Relaxed structures: Fm-3m NiSi2(110) on I-43d Bi4Ge3O12(110)

4 cells of NiSi2(110) on 1 of Bi4Ge3O12(110), with [1-11] along [1-1-1]; the film is strained by −2.6% and −2.6% in the plane and +2.5% along its normal. The learned potential PET-MAD placed the film on the substrate, for up to three pairs of terminations. DFT then relaxed up to 6 Å on each side of the interface, with the rest of the substrate held and the rest of the film rigid, and the same atoms of each slab alone.

The interface (20 Bi, 15 Ge, 28 Ni, 60 O and 56 Si atoms), relaxed in r2SCAN+rVV10:
179
Lattice="9.0655 0 0 -3.0218 8.5471 0 0 0 44.8" pbc="T T F"
Bi 5.073 5.189 6.7
O -1.287 8.081 6.673
O -0.347 1.881 6.919
O 3.769 3.574 6.897
O 3.972 7.096 7.184
Bi 0.608 7.351 7.306
O 4.489 0.717 7.572
Ge -0.754 3.341 7.63
O 6.662 3.804 7.657
Ge 3.784 2.236 8.04
O 0.282 4.64 8.022
Bi 0.719 0.427 8.228
O 2.104 2.038 8.537
O 4.859 5.429 8.813
Ge 3.72 6.842 8.903
O 2.05 6.434 9.176
O -0.496 7.616 9.158
O 4.614 2.66 9.554
Bi 1.54 4.257 9.817
O -0.164 2.74 10.067
Bi 6.154 4.168 10.071
O 4.165 7.857 10.25
Ge -0.712 6.901 10.739
O 6.664 6.498 10.925
Bi 5.021 0.708 11.008
O 0.082 5.369 11.017
O 6.562 2.21 11.409
O 4.602 4.797 11.44
Ge -0.755 2.137 11.625
O -0.094 8.079 11.865
O -0.094 0.56 12.025
Bi 5.039 7.126 12.234
O 2.07 4.037 12.265
O 3.974 1.998 12.434
Ge 3.777 3.739 12.55
O 2.927 8.455 12.835
O -0.559 3.107 13.075
Bi 2.017 0.704 13.475
Bi 0.507 4.978 13.475
O -2.07 7.381 13.875
O 4.438 4.181 14.115
Ge 2.266 8.013 14.4
O 2.463 6.272 14.516
Bi 6.55 2.853 14.716
O 0.559 8.31 14.685
O -1.605 4.833 14.926
O 1.416 3.806 15.085
Ge -2.266 6.41 15.326
O 6.138 0.467 15.566
O 5.092 6.508 15.725
Bi 3.528 4.99 15.935
O 1.605 1.161 15.966
O 8.114 2.276 16.135
Ge 0.755 2.671 16.251
O 5.485 3.441 16.536
O -1.417 6.919 16.776
Bi 3.013 0 17.176
Bi 7.546 0 17.176
O 3.116 6.919 17.576
O 0.952 3.441 17.816
Ge 5.288 2.671 18.101
O 3.581 2.276 18.217
O 6.138 1.161 18.386
Bi -1.004 4.99 18.417
O 0.559 6.508 18.627
O 1.605 0.467 18.786
Ge 2.254 6.414 19.038
O 5.906 3.918 19.144
O 2.958 4.84 19.354
Bi 2.042 2.889 19.627
O -2.02 6.249 19.848
O 5.134 8.214 19.761
Ge -2.202 7.984 19.97
O 0.072 4.338 20.242
O 2.426 7.311 20.551
Bi 5.036 5.029 20.796
Bi 6.586 0.612 20.943
O 3.964 3.192 21.247
Ge -0.743 3.745 21.645
O -1.544 8.299 21.595
O -0.506 1.991 21.683
O 6.559 3.747 21.674
O 4.381 0.673 22.23
Bi 0.567 7.263 22.451
Ge 3.613 2.207 22.637
O 4.465 8.115 22.718
O 1.907 2.391 22.783
O -0.475 4.694 23.106
Bi 0.513 0.864 23.23
O 5.177 5.504 23.282
O 2.353 6.77 24.014
Ge 4.305 6.896 24.019
Bi 6.65 4.052 24.091
O -0.482 8.292 24.097
O 4.33 2.724 24.174
Si 2.476 0.121 25.725
Si 2.147 6.833 25.723
Si 3.9 2.649 25.8
Ni 4.514 6.936 26.343
Ni 1.663 2.511 26.439
Si 0.899 4.84 26.447
Ni 4.575 0.421 26.542
Si 6.852 0.633 26.473
Si -0.675 2.533 26.48
Ni -1.5 4.752 26.546
Si -2.142 6.994 26.511
Si 5.18 4.652 26.592
Si 2.312 3.635 28.317
Si 3.782 5.887 28.3
Si 5.29 7.925 28.296
Si 5.278 1.539 28.378
Si 0.858 1.56 28.354
Si 6.848 3.712 28.406
Si -0.727 5.811 28.38
Si 0.789 7.968 28.399
Ni 7.603 1.556 28.515
Ni 1.526 5.785 28.538
Ni 4.58 3.729 28.594
Ni -1.511 7.942 28.569
Si 2.289 0.464 30.363
Ni 4.571 0.485 30.433
Si 6.844 0.512 30.365
Si -0.722 2.588 30.37
Ni 1.544 2.621 30.414
Si 3.823 2.642 30.383
Ni -1.467 4.752 30.412
Si 0.82 4.768 30.388
Si 5.311 4.755 30.413
Si -2.224 6.91 30.404
Si 2.278 6.872 30.351
Ni 4.563 6.906 30.366
Si 5.31 1.53 32.329
Si 0.81 1.579 32.329
Ni 7.593 1.555 32.328
Si 2.288 3.667 32.329
Ni 4.571 3.692 32.328
Si 6.854 3.716 32.329
Si -0.734 5.804 32.329
Ni 1.549 5.829 32.328
Si 3.832 5.853 32.329
Si 5.31 7.94 32.329
Ni -1.472 7.965 32.328
Si 0.81 7.989 32.329
Si 2.296 0.474 34.244
Ni 4.571 0.487 34.244
Si 6.845 0.497 34.244
Si -0.726 2.611 34.244
Ni 1.549 2.623 34.244
Si 3.823 2.633 34.244
Si 5.318 4.748 34.244
Ni -1.473 4.76 34.244
Si 0.801 4.77 34.244
Si -2.22 6.907 34.244
Si 2.296 6.885 34.244
Ni 4.571 6.897 34.244
Ni 7.592 1.554 36.078
Ni 4.57 3.691 36.078
Ni 1.548 5.828 36.078
Ni -1.473 7.965 36.078
Si 5.313 1.536 36.232
Si 0.806 1.572 36.231
Si 2.291 3.672 36.232
Si 6.849 3.708 36.231
Si -0.731 5.809 36.232
Si 3.827 5.845 36.231
Si 5.313 7.946 36.232
Si 0.806 7.982 36.231
Ni 4.569 0.485 38.061
Ni 1.547 2.622 38.061
Ni -1.475 4.759 38.061
Ni 4.569 6.896 38.061
Si 2.25 0.406 38.171
Si 6.891 0.561 38.167
Si -0.772 2.543 38.171
Si 3.87 2.698 38.167
Si 5.272 4.679 38.171
Si 0.848 4.835 38.167
Si 2.25 6.816 38.171
Si -2.174 6.972 38.167

The strained slab of Fm-3m NiSi2(110) alone (28 Ni and 56 Si atoms), relaxed in r2SCAN+rVV10:
84
Lattice="9.0655 0 0 -3.0218 8.5471 0 0 0 25.6" pbc="T T F"
Si 2.278 0.383 6.941
Si 6.928 0.548 6.941
Si -0.743 2.519 6.941
Si 3.907 2.685 6.941
Si 5.3 4.656 6.941
Si 0.885 4.822 6.941
Si 2.279 6.793 6.941
Si -2.137 6.959 6.941
Ni 4.603 0.465 7.01
Ni 1.581 2.602 7.01
Ni -1.44 4.739 7.01
Ni 4.603 6.876 7.01
Si 5.336 1.502 8.859
Si 0.849 1.566 8.86
Si 2.315 3.639 8.859
Si 6.892 3.703 8.86
Si -0.707 5.776 8.859
Si 3.87 5.839 8.86
Si 5.337 7.913 8.859
Si 0.849 7.976 8.86
Ni 7.625 1.534 9.007
Ni 4.603 3.671 9.007
Ni 1.582 5.808 9.007
Ni -1.44 7.944 9.007
Si 2.321 0.444 10.868
Ni 4.604 0.466 10.861
Si 6.885 0.488 10.869
Si -0.7 2.581 10.868
Ni 1.582 2.603 10.861
Si 3.863 2.625 10.869
Ni -1.44 4.74 10.861
Si 5.343 4.718 10.868
Si 0.842 4.761 10.869
Si -2.18 6.898 10.869
Si 2.321 6.854 10.868
Ni 4.604 6.876 10.861
Si 5.342 1.51 12.801
Ni 7.625 1.535 12.8
Si 0.842 1.559 12.801
Si 2.32 3.647 12.801
Ni 4.603 3.672 12.8
Si 6.886 3.696 12.801
Si -0.702 5.784 12.801
Ni 1.581 5.809 12.8
Si 3.864 5.833 12.801
Ni -1.44 7.946 12.8
Si 5.342 7.921 12.801
Si 0.843 7.969 12.801
Si 2.328 0.454 14.716
Ni 4.603 0.467 14.716
Si 6.877 0.477 14.716
Si -0.694 2.591 14.716
Ni 1.581 2.603 14.716
Si 3.855 2.614 14.716
Ni -1.441 4.74 14.716
Si 5.35 4.728 14.716
Si 0.833 4.75 14.716
Si -2.188 6.887 14.716
Si 2.328 6.865 14.716
Ni 4.603 6.877 14.716
Ni 7.624 1.535 16.551
Ni 4.602 3.671 16.551
Ni 1.58 5.808 16.551
Ni -1.441 7.945 16.551
Si 5.345 1.516 16.705
Si 0.838 1.552 16.704
Si 2.323 3.652 16.705
Si 6.881 3.688 16.704
Si -0.699 5.789 16.705
Si 3.859 5.825 16.704
Si 5.345 7.926 16.705
Si 0.838 7.962 16.704
Ni 4.601 0.465 18.534
Ni 1.579 2.602 18.534
Ni -1.443 4.739 18.534
Ni 4.601 6.876 18.534
Si 2.282 0.386 18.643
Si 6.923 0.542 18.639
Si -0.74 2.523 18.643
Si 3.902 2.678 18.639
Si 5.304 4.66 18.643
Si 0.88 4.815 18.639
Si 2.282 6.796 18.643
Si -2.142 6.952 18.639

The interface (20 Bi, 15 Ge, 28 Ni, 60 O and 56 Si atoms), relaxed in r2SCAN+rVV10:
179
Lattice="9.0655 0 0 -3.0218 8.5471 0 0 0 46.08" pbc="T T F"
O -0.522 5.05 6.992
Bi 6.123 1.476 7.531
O 4.325 2.734 7.505
O -0.042 2.118 7.877
Ge -0.662 3.753 8.1
Bi 0.481 6.662 8.422
O 6.802 3.193 8.67
O 4.332 8.471 8.808
O 4.68 0.608 8.926
Ge 3.792 2.171 9.052
O 0.114 4.721 9.427
O 2.119 2.22 9.472
O 5.021 5.793 9.532
Bi 0.384 0.941 9.588
O 2.286 6.306 9.594
Ge 3.891 7.072 9.797
O -0.602 7.506 10.086
O 4.424 2.897 10.528
Bi 5.996 4.375 10.758
Bi 1.683 4.272 10.913
O 0.12 2.567 11.169
O 3.914 7.711 11.45
Ge -0.724 6.911 11.748
Bi 5.073 0.734 12.041
O 6.667 6.494 11.983
O 0.231 5.469 12.069
O 6.624 2.236 12.238
O 4.579 4.805 12.439
Ge -0.755 2.137 12.655
O -0.094 8.079 12.896
O -0.094 0.56 13.055
O 2.07 4.037 13.296
Bi 5.039 7.126 13.265
O 3.974 1.998 13.465
Ge 3.777 3.739 13.58
O 2.927 8.455 13.865
O -0.559 3.107 14.105
Bi 2.017 0.704 14.506
Bi 0.507 4.978 14.506
O -2.07 7.381 14.906
O 4.438 4.181 15.146
Ge 2.266 8.013 15.431
O 2.463 6.272 15.546
Bi 6.55 2.853 15.746
O 0.559 8.31 15.716
O -1.605 4.833 15.956
O 1.416 3.806 16.116
Ge -2.266 6.41 16.356
O 6.138 0.467 16.596
O 5.092 6.508 16.756
O 1.605 1.161 16.997
Bi 3.528 4.99 16.966
O 8.114 2.276 17.166
Ge 0.755 2.671 17.281
O 5.485 3.441 17.566
O -1.417 6.919 17.806
Bi 3.013 0 18.207
Bi 7.546 0 18.207
O 3.116 6.919 18.607
O 0.952 3.441 18.847
Ge 5.288 2.671 19.132
O 3.581 2.276 19.247
O 6.138 1.161 19.416
Bi -1.004 4.99 19.447
O 0.559 6.508 19.657
O 1.605 0.467 19.817
Ge 2.283 6.391 20.031
O 5.934 3.799 20.279
O 2.891 4.827 20.468
Bi 1.994 2.873 20.672
O 5.123 8.354 20.808
O -2.006 6.287 20.895
Ge -2.241 8.015 21.008
O -0.101 4.188 21.251
O 2.542 7.391 21.468
Bi 6.529 0.879 21.855
Bi 5.066 4.962 22.078
O 3.749 3.267 22.528
O -1.571 8.379 22.614
Bi 0.572 7.036 22.737
Ge -0.818 3.892 22.86
O 4.359 0.587 22.96
O 6.523 3.72 22.963
O -0.273 2.223 23.079
O 7.223 0.08 23.781
Ge 3.821 2.025 23.763
O -0.155 5.152 23.853
O 4.696 5.86 24.239
Bi 0.446 0.723 24.382
O 1.962 6.713 24.384
O 2.236 1.953 24.517
Ge 3.651 7.169 24.549
O 4.846 2.376 25.13
Bi 2.018 4.347 25.123
O 3.537 7.727 26.353
Si 4.381 2.465 26.736
Si 2.91 0.583 27.446
Si -0.3 2.545 27.431
Si 5.744 4.682 27.432
Si -1.934 6.68 27.409
Ni 0.512 0.397 27.472
Si 7.28 0.384 27.475
Ni 3.407 4.549 27.452
Si 1.029 4.624 27.537
Si 2.656 6.712 27.521
Ni 6.521 2.514 27.593
Ni 0.372 6.805 27.572
Si 4.163 5.619 29.322
Si 5.777 7.887 29.333
Si 1.188 1.404 29.364
Si 5.689 1.478 29.369
Si 7.191 3.546 29.435
Si 2.743 3.569 29.38
Si -0.36 5.766 29.416
Ni 3.466 7.831 29.403
Si 1.151 7.859 29.375
Ni 0.423 3.58 29.488
Ni 6.431 5.71 29.521
Ni 3.432 1.416 29.602
Si 7.193 0.333 31.331
Si 2.721 6.813 31.342
Ni 0.405 0.37 31.387
Si 2.691 0.378 31.414
Si -0.317 2.527 31.367
Si 4.189 2.497 31.39
Ni 6.473 2.497 31.414
Si 1.178 4.613 31.358
Ni 3.447 4.657 31.398
Si 5.721 4.653 31.385
Si -1.866 6.762 31.379
Ni 0.43 6.768 31.391
Si 1.164 1.413 33.319
Ni 3.447 1.438 33.318
Si 5.73 1.461 33.319
Si 7.208 3.549 33.319
Ni 0.426 3.574 33.318
Si 2.709 3.598 33.319
Si -0.313 5.735 33.319
Si 4.186 5.686 33.319
Ni 6.469 5.711 33.318
Si 1.164 7.823 33.319
Ni 3.448 7.848 33.318
Si 5.73 7.872 33.319
Ni 0.425 0.369 35.234
Si 2.699 0.379 35.234
Si 7.216 0.357 35.234
Si -0.322 2.516 35.234
Si 4.194 2.494 35.234
Ni 6.469 2.506 35.234
Si 1.172 4.63 35.234
Ni 3.447 4.643 35.234
Si 5.721 4.653 35.234
Si -1.85 6.767 35.234
Ni 0.425 6.779 35.234
Si 2.699 6.789 35.234
Ni 3.446 1.437 37.069
Ni 0.425 3.574 37.069
Ni 6.468 5.71 37.069
Ni 3.446 7.847 37.069
Si 1.167 1.418 37.222
Si 5.725 1.454 37.221
Si 2.704 3.591 37.221
Si 7.211 3.555 37.222
Si -0.318 5.728 37.221
Si 4.189 5.692 37.222
Si 1.167 7.828 37.222
Si 5.725 7.864 37.221
Ni 0.423 0.368 39.051
Ni 6.467 2.504 39.051
Ni 3.445 4.641 39.051
Ni 0.423 6.778 39.051
Si 7.17 0.288 39.161
Si 2.746 0.444 39.157
Si 4.148 2.425 39.161
Si -0.276 2.581 39.157
Si 1.126 4.562 39.161
Si 5.768 4.718 39.157
Si -1.895 6.699 39.161
Si 2.746 6.854 39.157
